Relaxed structures from a DFT study of B on Si's site next to a vacancy of Si in Si (Fd-3m)

They can include metastable forms and reference structures, such as a clean host or a free molecule. Learned potentials proposed many of the starting structures, and made any amorphous part.

A periodic cell (BSi254, net moment 1 μB), relaxed in HSE06:
255
Lattice="-10.8781 10.8781 10.8781 10.8781 -10.8781 10.8781 10.8781 10.8781 -10.8781" pbc="T T T"
Si 9.563 9.528 -9.495
Si 8.176 10.88 -8.153
Si 6.807 9.517 -6.803
Si 12.208 9.504 -6.769
Si 13.59 8.147 -5.46
Si 5.437 5.426 -5.427
Si 8.164 8.153 -5.444
Si 10.871 10.88 -5.433
Si 4.079 4.061 -4.056
Si 6.801 6.796 -4.081
Si 12.237 6.786 -4.087
Si 9.514 9.511 -4.075
Si 6.801 12.236 -4.083
Si 4.08 14.962 -4.076
Si 5.432 2.692 -2.682
Si 10.873 2.715 -2.714
Si 16.33 2.728 -2.721
Si 2.721 5.427 -2.7
Si 8.159 5.435 -2.72
Si 13.598 5.432 -2.72
Si 5.441 8.167 -2.73
Si 10.883 8.153 -2.726
Si 8.156 10.878 -2.718
Si 5.438 13.592 -2.725
Si 2.717 16.321 -2.71
Si 9.509 1.358 -1.352
Si 14.966 1.366 -1.36
Si 6.797 4.079 -1.358
Si 12.236 4.074 -1.357
Si 4.079 6.816 -1.37
Si 9.52 6.796 -1.362
Si 6.797 9.52 -1.358
Si 4.076 12.235 -1.363
Si 6.805 14.944 -1.366
Si 4.088 1.308 -1.305
Si 1.375 4.055 -1.322
Si 10.874 0.002 0.007
Si 16.326 0.002 0.001
Si 8.121 2.692 0.007
Si 13.599 2.717 0.003
Si 0.009 5.437 0.005
Si 10.866 5.426 0.002
Si 5.456 5.476 -0.017
Si 2.714 8.17 -0.008
Si 8.169 8.167 -0.002
Si 13.597 8.153 -0.006
Si 5.437 10.88 0.001
Si 2.716 13.594 -0.004
Si 0.031 16.344 0.007
Si 5.446 16.297 -0.008
Si 2.757 2.701 0.059
Si 0.197 0.015 0.189
Si 4.103 4.13 1.336
Si 1.347 12.235 1.347
Si 9.511 -1.361 1.361
Si 6.744 1.308 1.35
Si 12.236 1.361 1.366
Si 17.69 1.357 1.364
Si -1.323 4.061 1.371
Si 9.495 4.061 1.359
Si 14.96 4.083 1.355
Si 1.361 6.811 1.358
Si 6.809 6.816 1.36
Si 12.232 6.792 1.356
Si 4.077 9.523 1.362
Si 9.526 9.523 1.36
Si 6.802 12.235 1.362
Si 4.08 14.948 1.358
Si -1.346 14.969 1.351
Si 1.421 17.71 1.358
Si 1.657 1.356 1.671
Si 10.873 -2.721 2.72
Si 8.143 0.002 2.712
Si 13.598 -0.004 2.721
Si 5.379 2.701 2.681
Si 10.871 2.721 2.723
Si 16.322 2.721 2.714
Si -2.701 5.43 2.722
Si 8.138 5.427 2.718
Si 13.597 5.439 2.718
Si 2.721 5.455 2.718
Si -0.003 8.171 2.714
Si 5.446 8.17 2.725
Si 10.873 8.151 2.721
Si 2.717 10.883 2.722
Si 8.166 10.879 2.724
Si -0.004 13.595 2.715
Si 5.443 13.594 2.723
Si -2.719 16.31 2.718
Si 2.72 16.305 2.718
Si 0.021 19.025 2.727
Si 0.054 2.716 2.762
Si 3.768 1.356 3.782
Si 6.721 -1.356 3.999
Si 9.501 -4.072 4.08
Si 14.96 -4.086 4.085
Si 12.234 -1.364 4.082
Si -1.352 1.368 4.089
Si 9.506 1.358 4.073
Si 14.959 1.364 4.076
Si -4.077 4.08 4.077
Si 1.334 4.142 4.105
Si 6.761 4.055 4.063
Si 12.234 4.085 4.082
Si -1.369 6.82 4.077
Si 4.081 6.811 4.078
Si 9.508 6.79 4.083
Si 1.356 9.525 4.083
Si 6.813 9.522 4.094
Si 12.235 9.514 4.082
Si -1.366 12.238 4.079
Si 4.091 12.235 4.091
Si 1.361 14.947 4.078
Si -4.082 14.952 4.081
Si -1.353 17.664 4.079
Si 5.25 0.015 5.242
Si 10.869 -5.436 5.445
Si 8.102 -2.7 5.398
Si 13.596 -2.727 5.443
Si 10.868 0 5.433
Si 16.321 0.001 5.431
Si -2.718 2.725 5.441
Si 2.676 2.716 5.384
Si 8.129 2.712 5.422
Si 13.595 2.723 5.439
Si 5.433 5.437 5.43
Si 10.872 5.442 5.448
Si -2.728 8.171 5.438
Si 2.725 8.171 5.441
Si 13.596 8.158 5.444
Si -0.007 10.882 5.446
Si -2.726 13.593 5.444
Si 2.723 13.595 5.443
Si 0 16.303 5.439
Si -0.02 5.483 5.458
Si 8.174 8.162 5.459
Si 5.467 10.884 5.465
Si 6.687 1.342 6.683
Si 9.527 -6.806 6.817
Si 6.791 -4.075 6.786
Si 12.234 -4.088 6.808
Si 9.483 -1.361 6.768
Si 14.957 -1.355 6.79
Si 4.056 -1.35 6.753
Si 1.35 1.368 6.791
Si 12.23 1.361 6.793
Si -1.362 4.089 6.8
Si 4.067 4.061 6.762
Si 9.5 4.073 6.79
Si -4.077 6.796 6.792
Si 1.362 6.82 6.808
Si 6.801 6.796 6.797
Si 12.237 6.806 6.816
Si -6.8 9.517 6.806
Si -1.37 9.521 6.809
Si 4.089 9.524 6.806
Si 9.549 9.517 6.834
Si -4.088 12.236 6.808
Si 1.36 12.238 6.804
Si 6.843 12.236 6.841
Si -1.362 14.95 6.8
Si 4.088 14.969 6.785
Si 5.427 -2.705 8.129
Si 10.858 -2.716 8.142
Si 2.713 0.002 8.141
Si 8.09 0.005 8.088
Si 5.424 2.711 8.127
Si 10.866 2.721 8.15
Si 2.717 5.43 8.14
Si 10.895 -8.166 8.188
Si 8.157 -5.435 8.153
Si 13.593 0.001 8.151
Si -0.002 2.725 8.157
Si -2.722 5.441 8.16
Si 8.163 5.443 8.16
Si -5.436 8.148 8.154
Si 0.001 8.171 8.167
Si 5.451 8.161 8.162
Si 10.919 8.178 8.215
Si -8.152 10.88 8.174
Si -2.735 10.878 8.173
Si 2.724 10.882 8.164
Si 8.229 10.883 8.227
Si 6.819 -6.805 9.523
Si 4.082 -4.075 9.503
Si 9.519 -4.083 9.516
Si 1.363 -1.361 9.51
Si 6.788 -1.359 9.499
Si 12.223 -1.356 9.503
Si -1.356 1.358 9.516
Si 4.075 1.357 9.505
Si 9.476 1.357 9.473
Si 1.362 4.08 9.516
Si 6.793 4.073 9.498
Si 12.231 4.078 9.517
Si -6.78 6.795 9.528
Si -1.353 6.796 9.516
Si 4.083 6.793 9.508
Si 9.531 6.803 9.526
Si -4.091 9.498 9.53
Si 1.361 9.527 9.526
Si 6.818 9.519 9.529
Si 9.634 -9.536 9.63
Si -9.438 9.522 9.596
Si 8.19 -8.167 10.893
Si 5.447 -5.438 10.87
Si 8.155 -2.717 10.866
Si 0.008 0.001 10.874
Si 5.437 0.002 10.868
Si 10.852 0.005 10.85
Si -2.715 2.714 10.878
Si 2.725 2.721 10.873
Si 8.16 2.728 10.865
Si 0.004 5.438 10.879
Si 5.447 5.44 10.87
Si -2.716 8.148 10.874
Si 2.722 8.155 10.874
Si 8.188 8.173 10.89
Si -8.005 8.236 10.976
Si -5.535 10.73 10.974
B -6.479 9.194 11.918
Si 6.809 -4.085 12.234
Si 4.08 -1.363 12.233
Si 9.511 -1.354 12.228
Si 1.363 1.364 12.236
Si 6.799 1.366 12.229
Si -1.364 4.084 12.237
Si 4.083 4.083 12.234
Si -4.089 6.795 12.219
Si 1.36 6.8 12.24
Si 6.813 6.803 12.235
Si 4.084 9.516 12.236
Si -5.537 8.236 13.443
Si 5.443 -2.724 13.595
Si 2.717 -0.004 13.597
Si 8.153 0.003 13.593
Si 0 2.723 13.6
Si 5.436 2.717 13.596
Si -2.73 5.443 13.6
Si 2.721 5.439 13.598
Si 5.444 8.153 13.598
Si -6.798 6.832 14.895
Si 4.077 -4.078 14.957
Si 6.79 -1.352 14.955
Si -1.355 1.361 14.965
Si 4.072 1.361 14.959
Si -4.079 4.078 14.964
Si 1.356 4.085 14.961
Si 5.438 -5.44 16.313
Si 0.005 0 16.327
Si 5.431 0.002 16.321
Si -2.711 2.721 16.329
Si 2.715 2.721 16.324
Si -5.447 5.466 16.285
Si 1.365 1.358 17.689

A periodic cell (BSi254, charge -1), relaxed in r2SCAN:
255
Lattice="-10.8885 10.8885 10.8885 10.8885 -10.8885 10.8885 10.8885 10.8885 -10.8885" pbc="T T T"
Si 9.622 9.557 -9.488
Si 8.204 10.895 -8.16
Si 11.051 8.291 -8.101
Si 9.611 6.866 -6.818
Si 6.828 9.53 -6.811
Si 5.456 10.887 -5.452
Si 5.449 5.438 -5.436
Si 10.892 5.444 -5.442
Si 8.19 8.165 -5.45
Si 13.587 8.156 -5.43
Si 4.085 4.071 -4.068
Si 9.527 4.083 -4.084
Si 14.975 4.096 -4.095
Si 6.817 6.806 -4.089
Si 12.254 6.784 -4.072
Si 9.541 9.529 -4.089
Si 6.817 12.247 -4.09
Si 4.084 14.974 -4.08
Si 5.434 2.695 -2.69
Si 10.879 2.718 -2.714
Si 16.34 2.73 -2.727
Si 8.164 5.439 -2.719
Si 13.609 5.431 -2.709
Si 5.451 8.171 -2.73
Si 10.89 8.158 -2.723
Si 8.174 10.884 -2.724
Si 5.447 13.604 -2.73
Si 2.718 16.338 -2.715
Si 9.51 1.36 -1.351
Si 14.981 1.364 -1.36
Si 6.798 4.08 -1.357
Si 4.086 6.814 -1.369
Si 9.527 6.801 -1.36
Si 6.807 9.529 -1.361
Si 4.081 12.248 -1.365
Si 9.526 12.247 -1.355
Si 6.808 14.96 -1.366
Si 4.078 1.321 -1.314
Si 12.246 4.071 -1.35
Si 10.879 0 0.006
Si 16.348 -0.001 0.001
Si 8.113 2.686 0.016
Si 13.611 2.714 0.007
Si 2.72 2.75 -0.007
Si 10.869 5.426 0.007
Si 5.449 5.46 -0.003
Si 2.717 8.172 -0.008
Si 8.17 8.167 0.002
Si 13.606 8.159 0.001
Si 5.442 10.888 0.001
Si 2.718 13.611 -0.006
Si 8.165 13.605 0.004
Si 5.447 16.318 -0.008
Si 0.04 16.38 0.021
Si 0.192 0.055 0.162
Si 4.09 4.097 1.34
Si 9.509 -1.359 1.364
Si 6.722 1.307 1.363
Si 12.244 1.359 1.368
Si 17.716 1.356 1.365
Si -1.344 4.079 1.364
Si 9.493 4.058 1.362
Si 14.976 4.079 1.363
Si 1.362 6.809 1.357
Si 6.807 6.81 1.362
Si 12.239 6.793 1.361
Si 4.08 9.528 1.363
Si 9.53 9.527 1.363
Si 1.351 12.249 1.35
Si 6.803 12.247 1.367
Si -1.342 14.996 1.353
Si 4.079 14.969 1.361
Si 1.428 17.759 1.378
Si 1.657 1.412 1.591
Si 10.879 -2.718 2.721
Si 16.348 -2.723 2.721
Si 8.133 -0.002 2.719
Si 13.612 -0.005 2.718
Si 5.259 2.585 2.715
Si 0.042 2.726 2.716
Si 10.874 2.718 2.727
Si 16.344 2.717 2.719
Si -2.713 5.444 2.72
Si 2.719 5.442 2.717
Si 8.11 5.396 2.727
Si 13.607 5.439 2.722
Si 10.871 8.147 2.726
Si 0.002 8.172 2.719
Si 5.446 8.168 2.729
Si 2.719 10.891 2.725
Si 8.168 10.886 2.727
Si -0.001 13.614 2.718
Si 5.442 13.609 2.725
Si 2.726 16.335 2.725
Si -2.675 16.371 2.729
Si 3.57 1.101 3.75
Si 4.074 -4.039 4.044
Si 6.717 -1.356 4.023
Si 6.704 3.994 4.044
Si 9.508 -4.073 4.082
Si 14.98 -4.083 4.085
Si 12.244 -1.356 4.08
Si 1.623 -1.169 4.095
Si -1.314 1.36 4.088
Si 9.502 1.356 4.077
Si 14.977 1.36 4.08
Si -4.071 4.077 4.081
Si 1.33 4.115 4.094
Si 12.24 4.083 4.086
Si -1.366 6.818 4.081
Si 4.078 6.802 4.08
Si 9.496 6.775 4.082
Si 14.97 6.802 4.082
Si 1.36 9.53 4.09
Si 6.814 9.525 4.096
Si 12.241 9.518 4.083
Si 4.09 12.247 4.095
Si -1.363 12.253 4.083
Si -4.058 14.995 4.081
Si 1.362 14.971 4.082
Si 6.799 14.974 4.088
Si 5.234 0.004 5.269
Si 5.433 -5.414 5.415
Si 10.879 -5.436 5.442
Si 8.108 -2.704 5.405
Si 13.611 -2.716 5.436
Si 0.044 -0.028 5.437
Si 10.873 0.004 5.438
Si 2.658 2.642 5.352
Si -2.7 2.715 5.438
Si 8.114 2.705 5.425
Si 13.608 2.722 5.443
Si 5.428 5.415 5.428
Si 16.336 5.437 5.438
Si -2.727 8.174 5.441
Si 2.73 8.17 5.449
Si 13.607 8.161 5.446
Si -2.724 13.612 5.447
Si 2.721 13.611 5.448
Si 10.874 5.441 5.452
Si -0.012 5.471 5.456
Si 8.174 8.159 5.462
Si -0.006 10.891 5.451
Si 5.465 10.891 5.466
Si 10.889 10.885 5.45
Si 6.689 1.322 6.697
Si 4.053 4.017 6.735
Si 9.529 -6.807 6.81
Si 6.796 -4.079 6.798
Si 12.246 -4.072 6.795
Si 4.075 -1.376 6.792
Si 9.49 -1.36 6.777
Si 14.976 -1.357 6.798
Si 1.332 1.364 6.817
Si 12.239 1.364 6.802
Si -1.361 4.088 6.809
Si 9.496 4.069 6.791
Si -4.082 6.802 6.796
Si 1.362 6.815 6.811
Si 6.798 6.785 6.797
Si 12.242 6.81 6.818
Si -1.372 9.528 6.815
Si 4.095 9.527 6.816
Si 9.551 9.521 6.835
Si 1.359 12.25 6.813
Si 6.841 12.247 6.839
Si -4.091 12.253 6.81
Si 10.867 -2.714 8.146
Si 8.101 0.006 8.106
Si 5.426 2.705 8.13
Si 2.723 5.411 8.131
Si 10.896 -8.165 8.174
Si 8.163 -5.44 8.16
Si 13.61 -5.431 8.156
Si 5.44 -2.716 8.164
Si 2.717 -0.004 8.154
Si 13.607 0.001 8.158
Si -0.007 2.729 8.18
Si 10.873 2.728 8.16
Si -2.725 5.445 8.167
Si 8.171 5.448 8.169
Si -5.443 8.157 8.157
Si 0.001 8.173 8.172
Si 5.463 8.162 8.172
Si 10.93 8.188 8.22
Si -8.162 10.892 8.174
Si -2.741 10.889 8.179
Si 2.726 10.889 8.172
Si 8.228 10.896 8.221
Si 6.82 -6.811 9.529
Si 12.255 -6.791 9.513
Si 4.085 -4.087 9.527
Si 9.525 -4.08 9.522
Si 1.363 -1.364 9.524
Si 6.8 -1.359 9.522
Si 12.237 -1.359 9.513
Si 4.076 1.357 9.518
Si 9.489 1.359 9.489
Si 1.362 4.086 9.53
Si 6.796 4.074 9.503
Si 12.24 4.092 9.531
Si -6.79 6.807 9.534
Si -1.36 6.805 9.527
Si 4.088 6.785 9.507
Si 9.543 6.813 9.537
Si -4.106 9.513 9.537
Si 1.361 9.532 9.534
Si 6.838 9.525 9.543
Si 9.632 -9.54 9.614
Si -9.453 9.542 9.602
Si 8.193 -8.172 10.892
Si 5.451 -5.448 10.889
Si 10.89 -5.441 10.882
Si 8.165 -2.717 10.884
Si 0.005 -0.002 10.89
Si 5.443 0.006 10.885
Si 10.867 0.005 10.865
Si 2.73 2.726 10.888
Si 8.171 2.737 10.877
Si 0.001 5.447 10.891
Si 5.462 5.449 10.882
Si -2.729 8.16 10.885
Si 2.726 8.155 10.877
Si 8.226 8.195 10.918
Si -8.01 8.256 10.986
Si -5.557 10.744 10.984
B -6.491 9.21 11.936
Si 6.808 -4.083 12.249
Si 4.08 -1.36 12.247
Si 9.526 -1.357 12.245
Si 1.362 1.368 12.249
Si 6.81 1.372 12.244
Si -1.37 4.091 12.249
Si 4.093 4.093 12.247
Si -4.104 6.809 12.237
Si 6.837 6.818 12.247
Si 4.091 9.52 12.243
Si 1.36 6.81 12.252
Si -5.556 8.254 13.465
Si 5.442 -2.722 13.609
Si 2.718 0.001 13.612
Si 8.165 0.005 13.607
Si -0.004 2.728 13.613
Si 5.458 2.737 13.612
Si 2.726 5.449 13.611
Si -2.738 5.453 13.612
Si 6.8 -1.354 14.969
Si -1.36 1.361 14.976
Si 4.085 1.37 14.97
Si 1.359 4.091 14.972
Si 5.439 0.003 16.334
Si -2.721 2.725 16.337
Si 2.72 2.725 16.335
Si 4.078 -1.361 17.695
Si 1.363 1.36 17.697

A periodic cell (BSi254, charge -1), relaxed in HSE06:
255
Lattice="-10.8781 10.8781 10.8781 10.8781 -10.8781 10.8781 10.8781 10.8781 -10.8781" pbc="T T T"
Si 9.617 9.55 -9.477
Si 8.197 10.885 -8.15
Si 11.054 8.298 -8.089
Si 9.61 6.869 -6.811
Si 6.821 9.521 -6.804
Si 5.444 5.432 -5.43
Si 10.881 5.44 -5.436
Si 8.182 8.158 -5.444
Si 13.576 8.151 -5.423
Si 5.45 10.876 -5.447
Si 4.081 4.067 -4.064
Si 9.518 4.08 -4.08
Si 14.96 4.093 -4.091
Si 6.81 6.8 -4.085
Si 12.241 6.78 -4.068
Si 9.531 9.519 -4.083
Si 6.81 12.236 -4.085
Si 4.079 14.959 -4.077
Si 5.428 2.692 -2.686
Si 10.867 2.716 -2.71
Si 16.324 2.728 -2.724
Si 8.155 5.433 -2.716
Si 13.596 5.427 -2.707
Si 5.445 8.163 -2.727
Si 10.879 8.15 -2.719
Si 8.166 10.874 -2.72
Si 5.441 13.59 -2.727
Si 2.715 16.321 -2.713
Si 14.966 1.362 -1.358
Si 6.791 4.076 -1.355
Si 4.081 6.807 -1.367
Si 9.517 6.794 -1.357
Si 14.959 6.795 -1.359
Si 6.801 9.52 -1.359
Si 12.239 9.515 -1.362
Si 4.076 12.236 -1.363
Si 9.515 12.235 -1.352
Si 6.801 14.945 -1.364
Si 4.073 1.32 -1.312
Si 9.498 1.359 -1.348
Si 12.234 4.068 -1.349
Si 10.867 0 0.007
Si 16.333 -0.001 0.001
Si 2.717 2.747 -0.003
Si 8.101 2.682 0.018
Si 13.597 2.711 0.008
Si 10.857 5.419 0.008
Si 5.443 5.455 -0.001
Si 2.713 8.164 -0.008
Si 8.161 8.159 0.004
Si 13.592 8.151 0.002
Si 5.436 10.878 0.001
Si 2.714 13.598 -0.005
Si 8.156 13.592 0.006
Si 5.442 16.3 -0.009
Si 0.04 16.367 0.022
Si 0.199 0.059 0.169
Si 4.085 4.091 1.34
Si 1.348 12.237 1.349
Si 9.499 -1.357 1.364
Si 6.71 1.306 1.366
Si 12.231 1.358 1.367
Si 17.7 1.354 1.364
Si -1.343 4.074 1.363
Si 9.481 4.053 1.362
Si 14.961 4.075 1.362
Si 1.36 6.802 1.357
Si 6.799 6.803 1.363
Si 12.225 6.786 1.361
Si 4.075 9.519 1.362
Si 9.52 9.518 1.363
Si 6.795 12.235 1.367
Si -1.34 14.983 1.352
Si 4.074 14.955 1.36
Si 1.428 17.746 1.379
Si 1.667 1.41 1.606
Si 10.867 -2.715 2.719
Si 16.332 -2.72 2.719
Si 8.122 -0.002 2.717
Si 13.598 -0.006 2.715
Si 5.236 2.57 2.717
Si 0.041 2.724 2.715
Si 10.861 2.715 2.725
Si 16.328 2.714 2.717
Si -2.711 5.438 2.718
Si 2.715 5.435 2.715
Si 8.097 5.386 2.726
Si 13.593 5.433 2.721
Si 10.858 8.137 2.725
Si 0.002 8.165 2.717
Si 5.439 8.16 2.727
Si 2.715 10.881 2.722
Si 8.159 10.876 2.725
Si -0.002 13.602 2.715
Si 5.435 13.597 2.724
Si 2.723 16.32 2.723
Si -2.667 16.361 2.728
Si 3.523 1.076 3.736
Si 4.069 -4.034 4.041
Si 6.706 -1.353 4.02
Si 6.687 3.981 4.038
Si 9.497 -4.068 4.079
Si 14.966 -4.079 4.082
Si 12.231 -1.355 4.078
Si 1.64 -1.142 4.099
Si -1.314 1.36 4.087
Si 9.491 1.355 4.074
Si 14.962 1.358 4.076
Si -4.068 4.073 4.078
Si 1.326 4.113 4.091
Si 12.227 4.079 4.083
Si -1.366 6.812 4.078
Si 4.073 6.795 4.077
Si 9.483 6.765 4.079
Si 14.954 6.795 4.079
Si 1.358 9.52 4.087
Si 6.806 9.515 4.094
Si 12.228 9.508 4.08
Si -1.362 12.242 4.079
Si 4.085 12.235 4.093
Si -4.051 14.984 4.077
Si 1.36 14.957 4.079
Si 6.792 14.96 4.085
Si 5.215 0.004 5.258
Si 2.646 2.632 5.344
Si 5.427 -5.408 5.411
Si 10.867 -5.431 5.438
Si 8.097 -2.701 5.4
Si 13.597 -2.714 5.432
Si 0.041 -0.025 5.437
Si 10.861 0.004 5.434
Si -2.699 2.714 5.434
Si 8.102 2.701 5.42
Si 13.594 2.718 5.438
Si 5.421 5.407 5.422
Si 10.862 5.435 5.448
Si 16.319 5.431 5.433
Si -2.725 8.167 5.436
Si 2.727 8.162 5.444
Si 13.593 8.153 5.442
Si -0.006 10.881 5.446
Si 10.878 10.874 5.446
Si -2.722 13.599 5.443
Si 2.718 13.598 5.444
Si -0.013 5.467 5.453
Si 8.165 8.15 5.458
Si 5.46 10.881 5.462
Si 6.674 1.318 6.685
Si 4.046 4.006 6.723
Si 9.519 -6.801 6.804
Si 6.789 -4.075 6.793
Si 12.233 -4.069 6.79
Si 4.072 -1.376 6.789
Si 9.479 -1.358 6.77
Si 14.961 -1.355 6.792
Si 1.326 1.364 6.816
Si 12.226 1.363 6.797
Si -1.36 4.085 6.804
Si 9.484 4.065 6.784
Si -4.078 6.794 6.789
Si 1.361 6.809 6.806
Si 6.789 6.776 6.791
Si 12.229 6.804 6.813
Si -1.371 9.519 6.809
Si 4.091 9.518 6.811
Si 9.541 9.511 6.829
Si -4.088 12.241 6.804
Si 1.357 12.238 6.808
Si 6.835 12.235 6.835
Si 10.855 -2.711 8.139
Si 2.714 -0.004 8.147
Si 8.089 0.007 8.096
Si 5.419 2.702 8.121
Si 2.72 5.402 8.12
Si -5.437 8.148 8.147
Si 10.885 -8.157 8.167
Si 8.155 -5.435 8.153
Si 13.597 -5.427 8.15
Si 5.436 -2.714 8.159
Si 13.593 0.001 8.151
Si -0.009 2.729 8.177
Si 10.86 2.727 8.153
Si -2.723 5.439 8.16
Si 8.162 5.443 8.162
Si 0.001 8.165 8.165
Si 5.458 8.154 8.165
Si 10.92 8.181 8.214
Si -8.154 10.882 8.166
Si -2.738 10.878 8.171
Si 2.723 10.879 8.165
Si 8.223 10.887 8.217
Si 6.812 -6.805 9.521
Si 12.242 -6.787 9.506
Si 9.516 -4.077 9.514
Si 6.794 -1.357 9.514
Si 12.224 -1.357 9.505
Si 4.072 1.356 9.509
Si 9.477 1.358 9.479
Si 1.361 4.083 9.523
Si 6.788 4.07 9.493
Si 12.228 4.089 9.523
Si -6.782 6.798 9.522
Si -1.359 6.798 9.518
Si 4.083 6.777 9.496
Si 9.533 6.807 9.528
Si -4.101 9.502 9.526
Si 1.358 9.523 9.526
Si 6.833 9.515 9.536
Si 9.627 -9.531 9.61
Si -9.444 9.535 9.595
Si 8.184 -8.164 10.882
Si 5.445 -5.444 10.879
Si 10.879 -5.436 10.873
Si 8.158 -2.715 10.875
Si 0.005 -0.002 10.881
Si 5.437 0.006 10.876
Si 10.855 0.006 10.854
Si 2.727 2.724 10.879
Si 8.162 2.736 10.867
Si 0.001 5.443 10.882
Si 5.457 5.445 10.872
Si 2.723 8.146 10.866
Si -2.725 8.152 10.874
Si 8.221 8.189 10.91
Si -8.002 8.242 10.968
Si -5.546 10.734 10.968
B -6.478 9.194 11.917
Si 6.802 -4.079 12.238
Si 4.075 -1.359 12.236
Si 9.517 -1.355 12.235
Si 1.36 1.367 12.239
Si 6.803 1.372 12.233
Si -1.369 4.087 12.238
Si 4.09 4.09 12.236
Si -4.1 6.801 12.223
Si 1.358 6.805 12.242
Si 6.832 6.813 12.235
Si 4.087 9.51 12.231
Si -5.546 8.241 13.453
Si 5.436 -2.72 13.597
Si 2.715 0.001 13.6
Si 8.156 0.006 13.595
Si -0.005 2.725 13.6
Si 5.454 2.737 13.6
Si -2.736 5.447 13.599
Si 2.723 5.444 13.598
Si 6.792 -1.352 14.955
Si -1.36 1.36 14.963
Si 4.081 1.37 14.956
Si 1.356 4.088 14.959
Si 5.433 0.003 16.318
Si -2.72 2.722 16.322
Si 2.716 2.723 16.32
Si 4.074 -1.36 17.678
Si 1.361 1.359 17.681
